Relaxed surfaces of VMgMo3N6 (P-6c2)

Miller indices refer to the conventional cell with roughly a = 5.0 Å, c = 10.3 Å. A slab's termination, or an adsorbate's site, needn't be the most stable one. Unless it was free, the lattice is the bulk crystal's, which may come from another functional.

A (0001) slab (4 Mg, 12 Mo, 24 N and 4 V atoms, net moment 4.1 μB), relaxed in r2SCAN:
44
Lattice="4.9876 0 0 0 8.6383 0 0 0 24.8431" pbc="T T F"
Mg 0.036 5.96 7.406
V 4.982 2.835 7.722
N 4.136 1.486 8.533
N 4.169 4.302 8.469
N 1.568 2.864 8.575
N 1.596 5.766 8.631
N 4.088 7.181 8.623
N 1.602 8.624 8.677
Mo 3.241 2.89 9.828
Mo 3.247 5.742 9.826
Mo 3.268 8.618 9.796
Mo 0.802 1.369 9.882
Mo 0.814 4.341 9.897
Mo 0.774 7.216 9.886
N 4.107 1.501 11.091
N 4.134 4.261 11.114
N 1.636 5.813 11.138
N 4.026 7.168 11.138
N 1.569 2.844 11.165
N 1.691 8.59 11.156
Mg 2.524 1.417 12.431
V 0.007 2.874 12.377
Mg 4.958 5.736 12.412
V 2.487 7.193 12.467
N 0.858 1.494 13.705
N 3.455 2.849 13.705
N 0.803 4.271 13.687
N 0.925 7.163 13.678
N 3.347 8.58 13.729
N 3.374 5.82 13.752
Mo 1.68 0.022 14.946
Mo 4.234 1.423 15.017
Mo 1.72 2.897 14.957
Mo 4.213 4.299 15.047
Mo 1.692 5.688 14.961
Mo 4.241 7.209 15.015
N 0.898 1.447 16.212
N 3.393 2.862 16.22
N 0.891 4.305 16.166
N 3.346 5.806 16.31
N 0.926 7.183 16.268
N 3.312 8.621 16.374
V 2.499 7.154 17.121
Mg 2.458 1.641 17.437

A (0001) slab (4 Mg, 12 Mo, 24 N and 4 V atoms, net moment 6.5 μB), relaxed in r2SCAN with the first 22 atoms held:
44
Lattice="4.9876 0 0 0 8.6383 0 0 0 23.5668" pbc="T T F"
N 0.876 1.512 9.842
N 3.37 5.831 9.842
N 3.434 2.852 9.869
N 0.834 4.278 9.853
N 0.94 7.171 9.869
N 3.328 8.598 9.853
Mg 2.494 1.426 11.145
V 0 2.882 11.145
Mg 0 5.745 11.145
V 2.494 7.201 11.145
N 4.111 1.512 12.448
N 1.553 2.852 12.422
N 4.154 4.278 12.437
N 1.617 5.831 12.448
N 4.047 7.171 12.422
N 1.66 8.598 12.437
Mo 3.298 0.01 13.711
Mo 0.767 1.408 13.711
Mo 3.25 2.904 13.711
Mo 0.804 4.329 13.711
Mo 3.261 5.727 13.711
Mo 0.757 7.223 13.711
N 0.975 1.444 7.427
N 3.49 2.857 7.442
N 0.954 4.311 7.432
N 3.468 5.764 7.427
N 0.996 7.176 7.442
N 3.448 8.631 7.432
Mo 1.714 0.006 8.534
Mo 4.235 1.413 8.538
Mo 1.749 2.891 8.504
Mo 4.207 4.325 8.534
Mo 1.742 5.732 8.538
Mo 4.243 7.21 8.504
N 1.634 0.004 15.03
N 4.084 1.462 15.032
N 1.595 2.854 15.02
N 4.128 4.323 15.03
N 1.59 5.781 15.032
N 4.089 7.173 15.02
V 4.933 2.88 15.92
V 2.44 7.199 15.92
Mg 2.436 1.443 16.494
Mg 4.929 5.762 16.494

A (10-12) slab (8 Mg, 24 Mo, 48 N and 8 V atoms, net moment 8.8 μB), relaxed in r2SCAN with the first 34 atoms held:
88
Lattice="4.9876 0 0 0 13.4146 0 0 0 27.1794" pbc="T T F"
Mg 2.494 2.555 11.367
Mg 0 9.262 11.367
N 3.434 4.45 11.637
N 4.047 11.157 11.637
Mo 4.183 6.387 11.936
Mo 3.298 13.094 11.936
N 4.111 1.614 12.272
N 3.37 8.321 12.272
V 0 3.492 12.481
V 2.494 10.2 12.481
N 0.834 5.38 12.718
N 1.66 12.087 12.718
Mo 0.767 0.58 13.006
Mo 1.727 7.287 13.006
N 1.553 2.497 13.28
N 0.94 9.204 13.28
N 3.37 6.388 13.899
N 4.111 13.096 13.899
Mo 3.25 1.543 14.15
Mo 4.231 8.251 14.15
N 4.154 3.403 14.382
N 3.328 10.11 14.382
Mg 0 5.336 14.672
Mg 2.494 12.043 14.672
N 1.553 0.524 14.941
N 0.94 7.231 14.941
Mo 0.804 2.461 15.24
Mo 1.69 9.168 15.24
N 1.617 4.395 15.577
N 0.876 11.102 15.577
V 2.494 6.274 15.786
V 0 12.981 15.786
N 4.154 1.454 16.022
N 3.328 8.161 16.022
N 3.321 0.89 7.299
N 4.16 7.597 7.299
Mo 4.133 2.442 7.767
N 3.309 4.356 7.776
Mo 3.349 9.149 7.767
N 4.173 11.063 7.776
Mg 2.622 6.326 7.907
Mg 4.859 13.033 7.907
N 0.868 1.77 8.266
N 1.626 8.477 8.266
Mo 1.662 3.573 8.72
Mo 0.832 10.281 8.72
N 0.885 5.55 8.846
N 1.608 12.257 8.846
V 2.396 0.635 9.082
V 0.098 7.342 9.082
N 3.302 2.497 9.497
N 4.18 9.204 9.497
Mo 4.221 4.494 9.708
Mo 3.26 11.201 9.708
N 3.448 6.387 9.959
N 4.034 13.094 9.959
N 0.887 3.63 10.613
N 1.607 10.337 10.613
Mo 1.738 5.507 10.823
Mo 0.756 12.214 10.823
N 1.67 0.621 11.072
N 0.824 7.329 11.072
Mo 3.268 3.357 16.301
Mo 4.213 10.064 16.301
N 4.053 5.263 16.553
N 3.428 11.971 16.553
N 1.611 2.478 17.244
N 0.883 9.185 17.244
Mo 0.744 4.335 17.456
Mo 1.75 11.042 17.456
N 1.629 6.276 17.637
N 0.865 12.983 17.637
Mg 4.862 1.453 18.069
Mg 2.619 8.16 18.069
N 4.032 3.341 18.272
N 3.449 10.049 18.272
Mo 3.304 5.266 18.435
Mo 4.178 11.974 18.435
N 3.392 0.302 18.98
N 4.089 7.01 18.98
V 2.268 2.539 19.084
V 0.226 9.247 19.084
N 1.679 4.381 19.387
Mo 0.826 6.359 19.405
N 0.815 11.088 19.387
Mo 1.668 13.066 19.405
N 1.131 1.401 19.901
N 1.363 8.109 19.901

A (11-22) slab (12 Mg, 36 Mo, 72 N and 12 V atoms, net moment 11.5 μB), relaxed in r2SCAN:
132
Lattice="8.6383 0 0 0 11.4109 0 0 0 28.4246" pbc="T T F"
N 2.817 8.021 7.42
N 2.771 11.062 7.804
N 5.879 11.276 7.786
Mo 7.267 6.54 8.327
Mo 1.617 6.667 8.325
N 0.033 5.058 8.404
N 5.919 5.093 8.432
N 2.886 5.184 8.427
Mo 4.278 6.668 8.354
Mg 5.881 9.318 8.427
Mg 1.505 3.552 8.481
N 8.562 2.01 8.551
V 2.846 9.429 8.596
V 7.144 3.371 8.816
Mo 4.326 0.581 8.87
N 2.839 2.027 8.884
N 5.848 2.182 8.879
Mo 1.407 0.575 8.989
Mo 7.174 0.563 8.999
N 5.837 7.389 9.535
N 0.031 7.324 9.559
N 2.936 7.317 9.734
N 1.488 10.048 9.847
N 4.273 10.075 9.75
N 7.202 10.015 9.889
Mo 0.078 5.417 10.487
Mo 2.95 5.438 10.525
Mo 5.761 5.442 10.473
N 7.232 3.936 10.61
N 1.53 3.925 10.681
V 2.871 2.452 10.765
N 4.317 3.911 10.754
V 7.193 8.123 10.777
N 4.275 0.926 10.919
Mg 1.444 8.143 10.895
N 1.502 0.929 10.986
N 7.153 0.866 11.048
Mg 5.725 2.391 10.965
Mo 0.005 10.838 11.144
Mo 2.909 10.813 11.2
Mo 5.734 10.773 11.161
N 7.226 6.233 11.708
N 1.535 6.234 11.832
N 4.342 6.18 11.87
N 5.833 8.939 12.113
N 8.604 8.983 12.077
N 2.856 8.933 12.193
Mo 7.259 4.365 12.727
Mo 4.362 4.335 12.785
Mo 1.442 4.373 12.753
N 2.879 2.891 12.907
N 5.86 2.833 12.957
N 8.637 2.846 13.008
V 7.23 1.306 13.116
Mg 1.477 1.363 13.089
V 2.908 7.031 13.103
Mg 5.815 7.039 13.072
N 5.822 11.232 13.21
N 8.613 11.278 13.189
N 2.888 11.226 13.284
Mo 4.34 9.73 13.389
Mo 7.231 9.724 13.441
Mo 1.436 9.757 13.443
N 2.896 5.172 14.007
N 5.853 5.13 14.053
N 8.618 5.146 14.104
N 4.299 7.865 14.321
N 7.216 7.84 14.417
N 1.534 7.881 14.371
Mo 0.02 3.282 15.036
Mo 2.912 3.288 14.983
Mo 5.755 3.255 14.982
N 7.207 1.786 15.14
N 4.294 1.734 15.236
N 1.503 1.78 15.214
Mg 5.796 0.238 15.335
V 2.911 0.294 15.308
V 7.227 5.981 15.321
Mg 1.496 5.973 15.353
N 4.318 10.165 15.416
N 7.198 10.121 15.518
N 1.541 10.179 15.467
Mo 0.043 8.676 15.64
Mo 2.94 8.647 15.697
Mo 5.761 8.638 15.672
N 7.175 4.078 16.232
N 4.285 4.028 16.347
N 1.514 4.073 16.312
N 0.023 6.832 16.555
N 5.854 6.778 16.593
N 2.907 6.779 16.717
Mo 7.228 2.198 17.225
Mo 1.414 2.239 17.263
Mo 4.324 2.174 17.281
N 2.833 0.735 17.377
N 5.821 0.672 17.439
N 8.594 0.675 17.506
Mg 5.763 4.869 17.53
Mg 1.406 10.62 17.46
V 2.873 4.889 17.647
N 5.849 9.086 17.744
N 8.637 9.101 17.67
V 7.19 10.559 17.659
N 2.913 9.076 17.815
Mo 4.397 7.595 17.937
Mo 7.269 7.574 17.9
Mo 1.442 7.57 17.952
N 2.883 2.997 18.536
N 5.808 2.964 18.578
N 8.592 2.936 18.674
N 7.255 5.694 18.69
N 1.517 5.623 18.89
N 4.351 5.688 18.866
Mo 2.855 1.038 19.425
Mo 5.726 1.026 19.435
N 1.529 10.829 19.546
N 7.158 10.985 19.541
Mo 0.007 1.02 19.555
V 2.825 9.641 19.608
V 7.165 3.582 19.829
Mg 5.824 9.46 19.944
N 4.243 11.002 19.874
Mg 1.562 3.693 19.997
N 7.205 7.828 19.997
N 1.6 7.919 19.993
N 4.352 7.953 20.021
Mo 5.936 6.344 20.1
Mo 8.597 6.344 20.071
Mo 2.947 6.471 20.097
N 1.56 1.735 20.638
N 7.091 1.949 20.62
N 7.136 4.991 21.004

A (11-24) slab (12 Mg, 36 Mo, 72 N and 12 V atoms, net moment 12.5 μB), relaxed in r2SCAN:
132
Lattice="8.6383 0 0 0 14.3121 0 0 0 24.6747" pbc="T T F"
N 8.572 0.465 7.425
N 5.848 0.387 7.533
Mo 1.352 13.231 7.515
Mo 7.258 13.187 7.5
Mo 4.298 13.301 7.474
N 2.794 0.334 7.576
N 7.2 11.074 7.597
N 1.409 11.18 7.608
N 4.314 11.377 7.581
Mg 1.533 2.057 7.718
Mg 1.507 9.069 7.849
V 7.163 1.68 7.857
N 2.842 3.737 8.008
N 1.627 6.933 8.016
N 7.164 7.336 8.009
N 5.871 3.604 8.065
N 8.61 3.588 8.055
V 7.154 9.054 8.212
N 4.285 6.906 8.275
Mo 4.388 4.897 8.471
Mo 1.353 5.145 8.499
Mo 7.241 5.088 8.469
Mo 2.89 11.459 9.07
Mo 5.723 11.468 9.072
Mo 8.629 11.466 9.108
V 3.006 7.222 9.334
N 2.849 9.312 9.41
N 5.796 9.404 9.406
N 8.604 9.392 9.361
N 7.168 12.945 9.447
N 1.479 12.983 9.408
N 4.265 13.048 9.399
V 2.84 0.29 9.613
Mg 5.725 0.214 9.698
Mg 5.748 7.317 9.69
N 7.176 1.78 9.833
N 4.277 1.738 9.917
N 1.493 1.788 9.865
N 5.866 5.29 9.93
N 2.863 5.387 9.904
N 8.592 5.295 9.975
Mo 0.012 3.218 10.182
Mo 5.743 3.239 10.161
Mo 2.897 3.277 10.163
Mo 1.416 9.692 10.894
Mo 4.304 9.735 10.863
Mo 7.216 9.701 10.935
N 1.475 7.684 11.237
N 4.272 7.701 11.165
N 2.84 11.177 11.196
N 5.819 11.214 11.157
N 8.593 11.232 11.166
N 7.162 7.615 11.255
V 7.194 12.748 11.448
V 7.228 5.629 11.477
Mg 1.458 5.654 11.468
Mg 1.426 12.764 11.454
N 2.833 0.057 11.643
N 7.182 3.601 11.629
N 5.826 0.003 11.729
N 4.278 3.549 11.706
N 1.508 3.571 11.663
N 8.594 14.282 11.755
Mo 1.395 1.521 11.966
Mo 4.323 1.493 11.994
Mo 7.217 1.508 11.988
Mo 0.003 8.012 12.68
Mo 2.898 7.997 12.687
Mo 5.714 7.984 12.708
N 1.506 9.502 12.946
N 4.275 9.535 12.92
N 2.862 5.904 13.045
N 5.827 5.934 13.012
N 8.597 5.956 12.969
N 7.152 9.448 13.032
V 2.909 3.876 13.197
Mg 5.777 3.851 13.206
V 2.875 11.069 13.227
Mg 5.745 11.053 13.22
N 5.794 1.821 13.438
N 2.843 1.89 13.42
N 8.591 1.804 13.51
N 1.499 12.603 13.518
N 4.273 12.585 13.509
N 7.159 12.64 13.478
Mo 2.897 14.116 13.74
Mo 5.735 14.125 13.78
Mo 8.623 14.082 13.811
Mo 7.217 6.228 14.512
Mo 1.424 6.266 14.514
Mo 4.331 6.287 14.492
N 1.546 4.215 14.745
N 4.273 4.21 14.7
N 7.182 4.118 14.77
N 2.857 7.725 14.842
N 5.813 7.717 14.81
N 8.596 7.767 14.758
Mg 1.429 2.188 14.984
Mg 1.406 9.291 14.977
V 7.159 9.215 15.061
N 2.849 10.872 15.228
N 1.477 0.101 15.268
N 4.285 0.113 15.314
N 7.168 0.193 15.264
V 7.325 2.283 15.341
N 5.798 10.834 15.267
N 8.584 10.769 15.276
Mo 1.404 12.35 15.603
Mo 4.309 12.352 15.567
Mo 7.209 12.358 15.604
Mo 2.922 4.417 16.206
Mo 5.673 4.36 16.176
Mo 0.069 4.608 16.204
N 8.604 2.599 16.399
V 2.835 0.451 16.462
N 1.552 5.901 16.61
N 4.291 5.917 16.62
N 2.845 2.169 16.665
N 5.946 2.572 16.659
N 7.161 5.768 16.667
Mg 5.827 0.436 16.826
V 2.844 7.825 16.817
Mg 5.852 7.448 16.957
N 1.529 9.118 17.142
N 7.113 9.171 17.099
N 8.633 12.44 17.094
N 5.728 12.637 17.067
N 2.881 12.743 17.078
N 4.253 9.04 17.25
Mo 8.617 10.516 17.201
Mo 2.939 10.63 17.175
Mo 5.672 10.586 17.16

A (11-20) slab (12 Mg, 36 Mo, 72 N and 12 V atoms, net moment 16 μB), relaxed in r2SCAN:
132
Lattice="8.6383 0 0 0 10.2631 0 0 0 30.5234" pbc="T T F"
Mo 0.019 7.697 7.544
Mo 2.861 7.697 7.515
Mo 5.814 7.697 7.477
N 1.532 6.431 8.232
N 4.302 6.406 8.221
N 7.174 6.461 8.162
N 7.174 8.933 8.162
N 1.532 8.963 8.232
N 4.302 8.989 8.221
Mg 5.815 0.023 8.995
Mg 5.815 5.109 8.995
V 2.869 0.093 9.315
V 2.869 5.039 9.315
N 4.247 1.26 9.743
N 4.247 3.871 9.743
N 1.538 1.242 9.837
N 1.538 3.89 9.837
Mo 1.398 7.697 9.906
Mo 4.346 7.697 9.912
Mo 7.222 7.697 9.897
N 7.157 1.273 9.951
N 7.157 3.858 9.951
Mo 0.005 2.566 10.532
Mo 5.744 2.566 10.622
Mo 2.908 2.566 10.651
N 2.862 6.437 10.679
N 5.809 6.429 10.721
N 2.862 8.957 10.679
N 5.809 8.966 10.721
N 8.591 6.422 10.799
N 8.591 8.972 10.799
V 7.172 0.039 11.496
V 7.172 5.092 11.496
Mg 1.407 5.148 11.608
Mg 1.407 10.247 11.608
N 8.602 1.323 12.216
N 8.602 3.809 12.216
N 5.812 1.288 12.293
N 5.812 3.844 12.293
N 2.854 1.312 12.363
N 2.854 3.82 12.363
Mo 2.9 7.697 12.396
Mo 5.725 7.697 12.386
Mo 8.631 7.697 12.44
Mo 1.416 2.566 13.133
Mo 4.323 2.566 13.095
Mo 7.22 2.566 13.149
N 1.494 6.429 13.248
N 7.162 6.431 13.173
N 1.494 8.966 13.248
N 7.162 8.964 13.173
N 4.278 6.426 13.286
N 4.278 8.969 13.286
Mg 5.761 5.136 14.009
Mg 5.761 10.258 14.009
V 2.885 0.015 14.054
V 2.885 5.117 14.054
N 4.289 1.298 14.743
N 4.289 3.833 14.743
N 1.493 1.285 14.792
N 7.17 1.299 14.848
N 1.493 3.847 14.792
N 7.17 3.833 14.848
Mo 1.414 7.697 14.892
Mo 4.321 7.697 14.931
Mo 7.216 7.697 14.872
Mo 0.002 2.566 15.592
Mo 5.733 2.566 15.631
Mo 2.897 2.566 15.652
N 2.851 6.43 15.676
N 5.812 6.417 15.732
N 2.851 8.964 15.676
N 5.812 8.978 15.732
N 8.608 6.43 15.781
N 8.608 8.965 15.781
Mg 1.442 0.005 16.514
Mg 1.442 5.127 16.514
V 7.204 5.146 16.469
V 7.204 10.249 16.469
N 8.597 1.294 17.237
N 8.597 3.837 17.237
N 2.842 1.299 17.35
N 5.813 1.297 17.275
N 2.842 3.833 17.35
N 5.813 3.834 17.275
Mo 0.004 7.697 17.428
Mo 2.901 7.697 17.374
Mo 5.735 7.697 17.391
Mo 1.406 2.566 18.137
Mo 4.312 2.566 18.083
Mo 7.219 2.566 18.127
N 1.493 6.419 18.231
N 7.173 6.443 18.16
N 1.493 8.975 18.231
N 7.173 8.951 18.16
N 4.283 6.454 18.308
N 4.283 8.94 18.308
Mg 5.726 0.016 18.915
Mg 5.726 5.116 18.915
V 2.852 5.171 19.027
V 2.852 10.224 19.027
N 4.272 1.291 19.724
N 4.272 3.841 19.724
N 1.49 1.297 19.802
N 7.181 1.306 19.844
N 1.49 3.834 19.802
N 7.181 3.826 19.844
Mo 1.425 7.697 19.901
Mo 7.227 7.697 19.872
Mo 4.324 7.697 19.992
Mo 0.027 2.566 20.612
Mo 2.902 2.566 20.627
Mo 5.717 2.566 20.617
N 2.838 6.405 20.572
N 2.838 8.99 20.572
N 5.857 6.374 20.686
N 5.857 9.021 20.686
N 8.567 6.392 20.781
N 8.567 9.003 20.781
V 7.188 5.224 21.209
V 7.188 10.17 21.209
Mg 1.496 5.155 21.528
Mg 1.496 10.24 21.528
N 5.851 1.3 22.291
N 8.621 1.274 22.303
N 5.851 3.832 22.291
N 8.621 3.857 22.303
N 2.854 1.33 22.361
N 2.854 3.802 22.361
Mo 1.495 2.566 23.047
Mo 4.338 2.566 22.979
Mo 7.181 2.566 23.008
